Relaxed crystal structures

Pr2WC2 (P42/mnm), relaxed in r2SCAN:
{"group": "P4_2/mnm", "cell": {"a": 5.835, "c": 10.541}, "sites": [["Pr", "8j", 0.1956, 0.1956, 0.3433], ["W", "4f", 0.177, 0.177, 0], ["C", "4c", 0, 0.5, 0], ["C", "4e", 0, 0, 0.1389]]}

TbWC2 (Pnma), relaxed in r2SCAN:
{"group": "Pnma", "cell": {"a": 5.732, "b": 3.391, "c": 10.786}, "sites": [["Tb", "4c", 0.0865, 0.25, 0.1371], ["W", "4c", 0.4036, 0.25, 0.8888], ["C", "4c", 0.1596, 0.25, 0.7527], ["C", "4c", 0.2188, 0.25, 0.4819]]}

Hf9W4S (P63/mmc), relaxed in r2SCAN:
{"group": "P6_3/mmc", "cell": {"a": 8.678, "c": 8.552}, "sites": [["Hf", "6h", 0.5446, 0.0892, 0.25], ["Hf", "12k", 0.1956, 0.3912, 0.0516], ["W", "2a", 0, 0, 0], ["W", "6h", 0.8896, 0.7792, 0.25], ["S", "2c", "1/3", "2/3", 0.25]]}

W2NiP3 (C2/m), relaxed in r2SCAN:
{"group": "C2/m", "cell": {"a": 12.579, "b": 3.268, "c": 8.471, "beta": 105.17}, "sites": [["W", "4i", 0.1747, 0, 0.8753], ["W", "4i", 0.3226, 0, 0.6314], ["Ni", "2a", 0, 0, 0], ["Ni", "2d", 0, 0.5, 0.5], ["P", "4i", 0.0193, 0, 0.3102], ["P", "4i", 0.3185, 0, 0.3448], ["P", "4i", 0.3746, 0, 0.9368]]}

Hf9W4As (P63/mmc), relaxed in r2SCAN:
{"group": "P6_3/mmc", "cell": {"a": 8.685, "c": 8.671}, "sites": [["Hf", "6h", 0.5408, 0.0816, 0.25], ["Hf", "12k", 0.1948, 0.3896, 0.0468], ["W", "2a", 0, 0, 0], ["W", "6h", 0.8905, 0.781, 0.25], ["As", "2c", "1/3", "2/3", 0.25]]}

W2As3 (C2/m), relaxed in r2SCAN:
{"group": "C2/m", "cell": {"a": 13.346, "b": 3.319, "c": 9.612, "beta": 124.82}, "sites": [["W", "4i", 0.1529, 0, 0.3727], ["W", "4i", 0.2522, 0, 0.1274], ["As", "4i", 0.0854, 0, 0.8135], ["As", "4i", 0.3752, 0, 0.4542], ["As", "4i", 0.3942, 0, 0.8688]]}

W2P3 (C2/m), relaxed in r2SCAN:
{"group": "C2/m", "cell": {"a": 12.721, "b": 3.218, "c": 9.255, "beta": 124.77}, "sites": [["W", "4i", 0.146, 0, 0.3628], ["W", "4i", 0.2497, 0, 0.132], ["P", "4i", 0.0903, 0, 0.8171], ["P", "4i", 0.375, 0, 0.459], ["P", "4i", 0.4011, 0, 0.8767]]}

Hf9W4Co (P63/mmc), relaxed in r2SCAN:
{"group": "P6_3/mmc", "cell": {"a": 8.683, "c": 8.411}, "sites": [["Hf", "6h", 0.5419, 0.0838, 0.25], ["Hf", "12k", 0.2013, 0.4026, 0.0605], ["W", "2a", 0, 0, 0], ["W", "6h", 0.8886, 0.7772, 0.25], ["Co", "2c", "1/3", "2/3", 0.25]]}

WAl4 (Cm), relaxed in r2SCAN:
{"group": "Cm", "cell": {"a": 5.242, "b": 17.69, "c": 5.201, "beta": 99.76}, "sites": [["W", "2a", 0, 0, 0], ["W", "4b", 0.1609, 0.3634, 0.6634], ["Al", "2a", 0.4862, 0, 0.8404], ["Al", "2a", 0.8431, 0, 0.4791], ["Al", "4b", 0.1749, 0.1181, 0.7762], ["Al", "4b", 0.2986, 0.2341, 0.4129], ["Al", "4b", 0.3165, 0.3753, 0.1872], ["Al", "4b", 0.3359, 0.0769, 0.3029], ["Al", "4b", 0.4671, 0.2496, 0.9212]]}
